Relaxed surfaces of Ca3In2Ge3O12 (Ia-3d)

Miller indices refer to the conventional cell with roughly a = 12.8 Å. A slab's termination, or an adsorbate's site, needn't be the most stable one. Unless it was free, the lattice is the bulk crystal's, which may come from another functional.

A (100) slab (24 Ca, 24 Ge, 16 In and 96 O atoms), relaxed in r2SCAN with the first 68 atoms held:
160
Lattice="12.6016 0 0 0 12.6016 0 0 0 27.6216" pbc="T T F"
O 9.012 1.161 11.54
O 3.59 5.139 11.54
O 9.891 7.462 11.54
O 2.711 11.44 11.54
O 5.139 2.455 11.796
O 7.462 3.846 11.796
O 1.161 8.755 11.796
O 11.44 10.147 11.796
Ge 1.575 0 12.236
Ca 4.726 0 12.236
Ge 7.876 0 12.236
Ca 11.026 0 12.236
In 3.15 3.15 12.236
In 9.451 3.15 12.236
Ca 1.575 6.301 12.236
Ge 4.726 6.301 12.236
Ca 7.876 6.301 12.236
Ge 11.026 6.301 12.236
In 3.15 9.451 12.236
In 9.451 9.451 12.236
O 11.44 2.455 12.675
O 1.161 3.846 12.675
O 7.462 8.755 12.675
O 5.139 10.147 12.675
O 2.711 1.161 12.931
O 9.891 5.139 12.931
O 3.59 7.462 12.931
O 9.012 11.44 12.931
O 6.74 0.696 13.397
O 5.861 5.605 13.397
O 12.162 6.997 13.397
O 0.44 11.906 13.397
Ge 0 3.15 13.811
Ca 6.301 3.15 13.811
Ca 0 9.451 13.811
Ge 6.301 9.451 13.811
O 8.755 2.711 14.225
O 3.846 3.59 14.225
O 10.147 9.012 14.225
O 2.455 9.891 14.225
O 10.613 0.44 14.69
O 1.989 5.861 14.69
O 8.29 6.74 14.69
O 4.312 12.162 14.69
O 0.696 1.989 14.946
O 11.906 4.312 14.946
O 5.605 8.29 14.946
O 6.997 10.613 14.946
In 0 0 15.386
In 6.301 0 15.386
Ca 3.15 1.575 15.386
Ge 9.451 1.575 15.386
Ge 3.15 4.726 15.386
Ca 9.451 4.726 15.386
In 0 6.301 15.386
In 6.301 6.301 15.386
Ca 3.15 7.876 15.386
Ge 9.451 7.876 15.386
Ge 3.15 11.026 15.386
Ca 9.451 11.026 15.386
O 5.605 1.989 15.826
O 6.997 4.312 15.826
O 0.696 8.29 15.826
O 11.906 10.613 15.826
O 8.29 0.44 16.082
O 4.312 5.861 16.082
O 10.613 6.74 16.082
O 1.989 12.162 16.082
Ge 6.301 9.451 7.421
Ca 0 9.451 7.701
O 3.705 2.647 7.842
O 8.897 3.654 7.842
O 2.245 8.936 7.919
O 10.357 9.967 7.919
O 1.997 0.273 8.431
O 10.605 6.028 8.431
O 4.277 6.731 8.371
O 8.324 12.171 8.371
O 6.965 8.25 8.589
O 5.637 10.652 8.589
O 11.707 1.873 8.778
O 0.895 4.428 8.778
Ge 3.148 1.509 9.003
Ca 9.385 1.708 9.036
Ca 3.217 4.593 9.036
Ge 9.454 4.792 9.003
Ge 3.079 7.861 9.021
Ge 9.522 11.041 9.021
Ca 9.495 7.946 9.133
Ca 3.107 10.957 9.133
In 6.411 0 9.157
In 0.052 0.123 9.183
In 12.55 6.178 9.183
In 6.19 6.301 9.157
O 11.985 8.252 9.508
O 0.616 10.651 9.508
O 4.378 0.362 9.633
O 7.048 1.941 9.597
O 5.554 4.36 9.597
O 8.224 5.938 9.633
O 1.943 6.729 9.774
O 10.658 12.174 9.774
O 3.812 8.994 10.205
O 8.789 9.908 10.205
O 2.484 2.577 10.265
O 10.118 3.724 10.265
Ca 0 3.15 10.528
Ge 6.301 3.15 10.625
Ge 0 9.451 10.678
Ca 6.301 9.451 10.651
O 0.432 0.722 11.137
O 12.169 5.579 11.137
O 5.86 7.046 11.107
O 6.742 11.856 11.107
O 10.195 2.724 16.485
O 2.406 3.577 16.485
O 8.746 9.012 16.512
O 3.856 9.89 16.512
Ca 0 3.15 16.942
Ge 6.301 3.15 16.937
Ge 0 9.451 17.001
Ca 6.301 9.451 17.156
O 12.107 0.751 17.36
O 0.494 5.55 17.36
O 6.811 6.897 17.418
O 5.791 12.005 17.418
O 3.481 1.231 17.893
O 9.121 5.07 17.893
O 2.593 7.496 17.985
O 10.008 11.407 17.985
O 7.479 2.516 18.105
O 5.122 3.785 18.105
O 11.418 8.687 18.052
O 1.183 10.216 18.052
In 9.508 3.091 18.407
In 3.094 3.21 18.407
Ca 4.816 6.311 18.528
Ca 11.121 6.384 18.548
In 9.465 9.345 18.482
In 3.136 9.558 18.482
Ca 1.481 12.519 18.548
Ca 7.786 12.591 18.528
Ge 4.67 0.095 18.618
Ge 11.025 0.104 18.647
Ge 1.577 6.196 18.647
Ge 7.931 6.206 18.618
O 4.898 8.574 18.831
O 7.704 10.328 18.831
O 1.2 2.519 19.045
O 11.402 3.782 19.045
O 9.717 1.196 19.192
O 2.885 5.105 19.192
O 9.087 7.387 19.23
O 3.515 11.516 19.23
O 5.706 0.973 19.715
O 6.895 5.328 19.715
Ca 6.301 3.15 19.936
O 0.411 6.458 19.886
O 12.191 12.445 19.886
Ge 0 3.15 20.204

A (110) slab (24 Ca, 24 Ge, 16 In and 96 O atoms), relaxed in r2SCAN with the first 88 atoms held:
160
Lattice="10.9133 0 0 -3.6378 10.2892 0 0 0 32.8413" pbc="T T F"
O 2.312 4.66 11.784
O -0.493 5.629 11.784
In 1.819 2.572 11.965
In 7.276 2.572 11.965
In 0 7.717 11.965
In 5.457 7.717 11.965
O 1.326 0.485 12.146
O 0.493 9.804 12.146
O 8.276 4.301 12.768
O 4.456 5.988 12.768
O 5.472 3.309 12.88
O 7.261 6.98 12.88
Ca 10.004 0.643 13.079
O 0.015 2.996 13.061
Ge -0.909 4.502 13.079
Ge 2.728 5.788 13.079
O 1.804 7.293 13.061
Ca 2.728 9.646 13.079
O 7.768 1.372 13.683
O 4.964 8.917 13.683
O 2.819 2.403 13.864
O -1 7.886 13.864
Ca 2.728 0 14.193
Ge 4.547 2.572 14.193
Ca 6.366 5.145 14.193
Ge -2.728 7.717 14.193
O 4.964 0.887 14.522
O -3.145 9.402 14.522
O -0.523 5.08 14.703
O 2.342 5.209 14.703
O 9.913 1.56 15.325
Ge 8.185 1.929 15.307
Ca 0.909 3.215 15.307
Ca 0.909 7.074 15.307
Ge 4.547 8.36 15.307
O 2.819 8.73 15.325
O 4.934 3.69 15.506
O 7.798 6.6 15.506
O 7.798 3.625 15.618
O 4.934 6.664 15.618
O 1.804 1.16 16.24
O 0.015 9.129 16.24
In 0 0 16.421
In 5.457 0 16.421
In -1.819 5.145 16.421
In 3.638 5.145 16.421
O 7.261 1.16 16.602
O 5.472 9.129 16.602
O 2.342 3.625 17.224
O -0.523 6.664 17.224
O -0.523 3.69 17.335
O 2.342 6.6 17.335
O 4.456 1.56 17.516
Ge 2.728 1.929 17.535
Ca 6.366 3.215 17.535
Ca 6.366 7.074 17.535
Ge -0.909 8.36 17.535
O -2.637 8.73 17.516
O 4.934 5.08 18.138
O 7.798 5.209 18.138
O 10.42 0.887 18.319
O 2.312 9.402 18.319
Ca 8.185 0 18.648
Ge -0.909 2.572 18.648
Ca 0.909 5.145 18.648
Ge 2.728 7.717 18.648
O 8.276 2.403 18.978
O 4.456 7.886 18.978
O 2.312 1.372 19.159
O -0.493 8.917 19.159
Ca 4.547 0.643 19.762
O 5.472 2.996 19.78
Ge 4.547 4.502 19.762
Ge 8.185 5.788 19.762
O 7.261 7.293 19.78
Ca -2.728 9.646 19.762
O 0.015 3.309 19.962
O 1.804 6.98 19.962
O 2.819 4.301 20.073
O -1 5.988 20.073
O 6.783 0.485 20.695
O 5.949 9.804 20.695
In 1.819 2.572 20.876
In 7.276 2.572 20.876
In 0 7.717 20.876
In 5.457 7.717 20.876
O 7.768 4.66 21.057
O 4.964 5.629 21.057
O 0.606 3.129 6.631
In -0.454 4.603 7.261
O 0.091 6.352 7.932
O 7.008 1.559 8.02
O 5.769 8.477 7.992
Ca 1.222 1.616 8.072
In 5.642 0.066 8.185
O 3.073 8.717 8.348
O 9.929 1.467 8.511
O 8.138 6.677 8.486
O 4.673 3.239 8.596
Ca -0.941 8.121 8.721
Ge 6.582 7.271 8.772
O 3.863 0.005 9.133
Ge 6.162 2.665 9.105
O -2.43 9.946 9.18
O -1.342 4.248 9.288
Ca 5.049 10.123 9.327
O 3.154 6.06 9.541
Ge 9.957 2.61 9.792
Ge 2.785 7.708 9.786
Ca 0.98 5.275 9.9
O 0.798 2.846 10.091
O 1.039 7.695 10.136
O 6.861 3.754 10.262
O 6.027 6.511 10.25
O 6.008 1.118 10.491
Ca 4.43 4.57 10.614
Ca 8.257 5.682 10.709
Ge 4.26 0.653 10.779
Ge -2.701 9.6 10.847
O -1.809 8.061 10.934
O 3.567 2.198 10.96
O 3.708 8.618 11.014
O 9.017 1.797 11.069
O 6.478 9.398 11.135
O 1.021 9.398 21.707
O 3.56 1.797 21.772
O -1.749 8.618 21.828
O 9.024 2.198 21.882
O 3.647 8.061 21.907
Ge 2.756 9.6 21.995
Ge 9.717 0.653 22.062
Ca 2.8 5.682 22.132
Ca -1.026 4.57 22.227
O 0.552 1.118 22.35
O 1.404 3.754 22.58
O 0.571 6.511 22.591
O 6.496 7.695 22.706
O 6.255 2.846 22.751
Ca 6.437 5.275 22.942
Ge 4.5 2.61 23.049
Ge -2.672 7.708 23.056
O 8.611 6.06 23.3
Ca -0.407 10.123 23.515
O 4.115 4.248 23.553
O 9.32 0.005 23.708
Ge 0.706 2.665 23.736
O 3.027 9.946 23.662
Ge 1.126 7.271 24.069
Ca 4.515 8.121 24.12
O -0.783 3.239 24.245
O 4.472 1.467 24.331
O 2.681 6.677 24.356
O -2.384 8.717 24.494
In 0.185 0.066 24.656
O 1.551 1.559 24.821
Ca 6.678 1.616 24.769
O 0.312 8.477 24.849
O 5.548 6.352 24.909
In 5.002 4.603 25.581
O 6.063 3.129 26.21

A (100) slab (24 Ca, 24 Ge, 16 In and 96 O atoms), relaxed in r2SCAN with the first 64 atoms held:
160
Lattice="12.6016 0 0 0 12.6016 0 0 0 27.2078" pbc="T T F"
O 3.59 1.161 11.54
O 9.012 5.139 11.54
O 2.711 7.462 11.54
O 9.891 11.44 11.54
O 7.462 2.455 11.796
O 5.139 3.846 11.796
O 11.44 8.755 11.796
O 1.161 10.147 11.796
Ca 1.575 0 12.236
Ge 4.726 0 12.236
Ca 7.876 0 12.236
Ge 11.026 0 12.236
In 3.15 3.15 12.236
In 9.451 3.15 12.236
Ge 1.575 6.301 12.236
Ca 4.726 6.301 12.236
Ge 7.876 6.301 12.236
Ca 11.026 6.301 12.236
In 3.15 9.451 12.236
In 9.451 9.451 12.236
O 1.161 2.455 12.675
O 11.44 3.846 12.675
O 5.139 8.755 12.675
O 7.462 10.147 12.675
O 9.891 1.161 12.931
O 2.711 5.139 12.931
O 9.012 7.462 12.931
O 3.59 11.44 12.931
O 5.861 0.696 13.397
O 6.74 5.605 13.397
O 0.44 6.997 13.397
O 12.162 11.906 13.397
Ge 0 3.15 13.811
Ca 6.301 3.15 13.811
Ca 0 9.451 13.811
Ge 6.301 9.451 13.811
O 3.846 2.711 14.225
O 8.755 3.59 14.225
O 2.455 9.012 14.225
O 10.147 9.891 14.225
O 1.989 0.44 14.69
O 10.613 5.861 14.69
O 4.312 6.74 14.69
O 8.29 12.162 14.69
O 11.906 1.989 14.946
O 0.696 4.312 14.946
O 6.997 8.29 14.946
O 5.605 10.613 14.946
In 0 0 15.386
In 6.301 0 15.386
Ge 3.15 1.575 15.386
Ca 9.451 1.575 15.386
Ca 3.15 4.726 15.386
Ge 9.451 4.726 15.386
In 0 6.301 15.386
In 6.301 6.301 15.386
Ge 3.15 7.876 15.386
Ca 9.451 7.876 15.386
Ca 3.15 11.026 15.386
Ge 9.451 11.026 15.386
O 6.997 1.989 15.826
O 5.605 4.312 15.826
O 11.906 8.29 15.826
O 0.696 10.613 15.826
Ge 0 3.15 7.379
Ge 6.301 9.451 7.379
Ca 6.301 3.15 7.692
Ca 0 9.451 7.692
O 8.525 2.601 7.832
O 4.077 3.699 7.832
O 10.377 8.902 7.832
O 2.224 10 7.832
O 10.572 0.387 8.336
O 2.029 5.914 8.336
O 8.33 6.688 8.336
O 4.271 12.215 8.336
O 0.7 1.984 8.556
O 11.901 4.317 8.556
O 5.601 8.284 8.556
O 7.001 10.618 8.556
Ge 9.344 1.543 8.957
Ge 3.257 4.757 8.957
Ge 9.558 7.844 8.957
Ge 3.044 11.058 8.957
In 12.49 0.122 9.178
Ca 3.213 1.641 9.175
Ca 9.389 4.659 9.175
In 0.112 6.179 9.178
In 6.413 6.422 9.178
Ca 3.088 7.942 9.175
Ca 9.513 10.96 9.175
In 6.189 12.48 9.178
O 5.673 1.956 9.487
O 6.929 4.345 9.487
O 0.628 8.257 9.487
O 11.974 10.646 9.487
O 8.211 0.334 9.614
O 4.39 5.967 9.614
O 10.691 6.635 9.614
O 1.911 12.267 9.614
O 10.061 2.656 10.142
O 2.541 3.645 10.142
O 8.842 8.957 10.142
O 3.76 9.945 10.142
Ca 0 3.15 10.736
Ge 6.301 3.15 10.698
Ge 0 9.451 10.698
Ca 6.301 9.451 10.736
O 12.143 0.767 11.086
O 0.459 5.534 11.086
O 6.76 7.067 11.086
O 5.842 11.835 11.086
O 4.31 0.406 15.979
O 8.291 5.894 15.979
O 1.99 6.707 15.979
O 10.611 12.195 15.979
O 2.45 2.722 16.477
O 10.151 3.579 16.477
O 3.85 9.023 16.477
O 8.751 9.879 16.477
Ge 6.301 3.15 17.007
Ge 0 9.451 17.007
Ca 0 3.15 17.225
Ca 6.301 9.451 17.225
O 0.499 0.719 17.328
O 12.103 5.582 17.328
O 5.802 7.02 17.328
O 6.8 11.883 17.328
O 8.964 1.201 17.784
O 3.638 5.1 17.784
O 9.939 7.502 17.784
O 2.663 11.401 17.784
O 5.093 2.375 17.986
O 7.509 3.926 17.986
O 1.208 8.676 17.986
O 11.394 10.226 17.986
Ge 1.619 0.033 18.548
In 3.191 3.1 18.469
In 9.411 3.2 18.469
Ge 4.682 6.333 18.548
Ge 10.983 6.268 18.548
In 3.11 9.401 18.469
In 9.491 9.501 18.469
Ge 7.92 12.569 18.548
Ca 4.862 0.044 18.659
Ca 1.439 6.345 18.659
Ca 7.74 6.257 18.659
Ca 11.162 12.558 18.659
O 11.188 2.268 18.844
O 1.414 4.032 18.844
O 7.715 8.569 18.844
O 4.887 10.333 18.844
O 2.842 1.143 19.143
O 9.759 5.158 19.143
O 3.459 7.443 19.143
O 9.143 11.459 19.143
O 6.832 0.615 19.713
O 5.77 5.686 19.713
O 12.071 6.915 19.713
O 0.531 11.987 19.713

A (211) slab (24 Ca, 24 Ge, 16 In and 96 O atoms), relaxed in r2SCAN with the first 68 atoms held:
160
Lattice="10.9133 0 0 0 17.8213 0 0 0 25.7833" pbc="T T F"
O 2.312 10.628 10.811
O 7.768 16.104 10.811
O 9.617 3.541 10.894
O 4.16 5.37 10.894
O 6.753 3.652 10.959
O 1.296 5.258 10.959
O 4.456 12.27 10.999
O 9.913 14.462 10.999
O 9.079 0.914 11.274
O 3.623 7.996 11.274
Ca 2.728 3.341 11.368
Ca 8.185 5.569 11.368
Ge 2.728 12.252 11.368
Ge 8.185 14.48 11.368
O 3.623 1.096 11.588
O 9.079 7.815 11.588
O 8.276 10.809 11.843
O 2.819 15.923 11.843
In 1.819 0 12.012
In 7.276 0 12.012
Ge 10.004 2.228 12.012
Ge 4.547 6.683 12.012
In 1.819 8.911 12.012
In 7.276 8.911 12.012
Ge 10.004 11.138 12.012
Ge 4.547 15.594 12.012
O 0.818 1.898 12.18
O 6.275 7.012 12.18
O 5.472 10.006 12.435
O 0.015 16.726 12.435
Ge 6.366 3.341 12.655
Ge 0.909 5.569 12.655
O 0.015 9.825 12.749
Ca 6.366 12.252 12.655
Ca 0.909 14.48 12.655
O 5.472 16.907 12.749
O 4.638 3.36 13.024
O 10.095 5.551 13.024
O 10.391 12.452 13.129
O 2.342 12.563 13.064
O 7.798 14.169 13.064
O 4.934 14.28 13.129
O 6.783 1.717 13.212
O 1.326 7.193 13.212
O 1.834 4.274 13.423
O 7.291 4.636 13.423
O 9.587 2.557 13.697
O 4.131 6.354 13.697
O 2.819 9.714 13.74
O 8.276 17.018 13.74
Ca 4.547 1.114 13.941
Ca 10.004 7.797 13.941
Ge 4.547 10.024 13.941
Ge 10.004 16.707 13.941
O 2.312 0.181 14.099
O 7.768 8.73 14.099
O 4.934 11.649 14.519
O 10.391 15.083 14.519
Ca 0.909 2.228 14.584
In 3.638 4.455 14.584
In 9.094 4.455 14.584
Ca 6.366 6.683 14.584
Ca 0.909 11.138 14.584
O 7.798 11.649 14.648
In 3.638 13.366 14.584
In 9.094 13.366 14.584
O 2.342 15.083 14.648
Ca 6.366 15.594 14.584
O 0.974 12.26 7.841
O 6.431 14.472 7.841
Ge 2.685 12.228 7.959
Ge 8.142 14.504 7.959
O 3.091 10.594 8.144
O 9.103 13.114 8.1
O 3.646 13.618 8.1
O 8.548 16.138 8.144
O 9.925 1.585 8.457
O 4.468 7.326 8.457
O 6.064 11.358 8.866
O 0.607 15.374 8.866
O 9.571 9.186 8.973
Ca 0.776 10.221 9.014
Ca 6.233 16.511 9.014
O 4.114 17.546 8.973
Ge 0.579 1.534 9.076
Ge 6.036 7.376 9.076
O 1.359 3.074 9.189
O 6.816 5.837 9.189
Ca 8.17 11.152 9.346
In 5.462 13.236 9.342
In 0.005 13.496 9.342
Ca 2.713 15.58 9.346
O 4.196 2.682 9.462
O 9.652 6.228 9.462
In 5.381 4.332 9.551
In 10.838 4.579 9.551
Ca 8.09 2.144 9.659
Ca 2.633 6.766 9.659
O 1.173 0.151 9.855
O 6.629 8.76 9.855
Ge 4.506 1.012 10.039
Ge 9.962 7.898 10.039
Ca 4.602 10.143 9.957
Ca 10.058 16.589 9.957
O 6.304 0.803 10.171
O 0.847 8.107 10.171
O 10.413 11.561 10.329
O 4.956 15.171 10.329
O 7.327 13.251 10.493
O 1.871 13.481 10.493
O 10.466 0.171 15.017
O 5.009 8.74 15.017
Ge 8.138 10.032 15.263
Ge 2.682 16.7 15.263
Ca 8.302 1.181 15.41
O 3.193 2.524 15.435
O 8.65 6.387 15.435
Ca 2.845 7.73 15.41
O 9.878 9.697 15.46
O 4.422 17.035 15.46
O 0.021 4.23 15.637
O 5.477 4.68 15.637
O 10.571 12.66 15.836
O 5.114 14.072 15.836
O 6.019 1.75 15.919
O 0.562 7.161 15.919
O 8.093 3.356 16.044
O 2.636 5.555 16.044
O 2.41 12.365 16.165
O 7.866 14.367 16.165
Ca 6.21 12.328 16.402
Ca 0.754 14.404 16.402
Ge 6.394 3.433 16.529
Ge 0.938 5.477 16.529
O 7.132 10.096 16.705
O 1.676 16.636 16.705
O 1.648 9.78 16.764
O 7.105 16.952 16.764
Ge 2.891 10.953 16.997
Ge 8.348 15.779 16.997
In 0.089 0.104 17.133
In 5.278 0.231 17.081
O 1.125 1.937 17.067
O 6.581 6.973 17.067
In 10.735 8.68 17.081
In 5.546 8.806 17.133
Ge 2.842 2.337 17.222
Ge 8.299 6.573 17.222
O 9.345 1.174 17.448
O 3.888 7.737 17.448
O 4.473 10.825 17.563
O 9.929 15.907 17.563
Ca 9.936 3.399 17.794
Ca 4.48 5.512 17.794
O 3.634 0.913 17.945
O 9.091 7.998 17.945
O 3.151 3.746 18.126
O 8.608 5.165 18.126
O 6 3.712 18.161
O 0.543 5.198 18.161
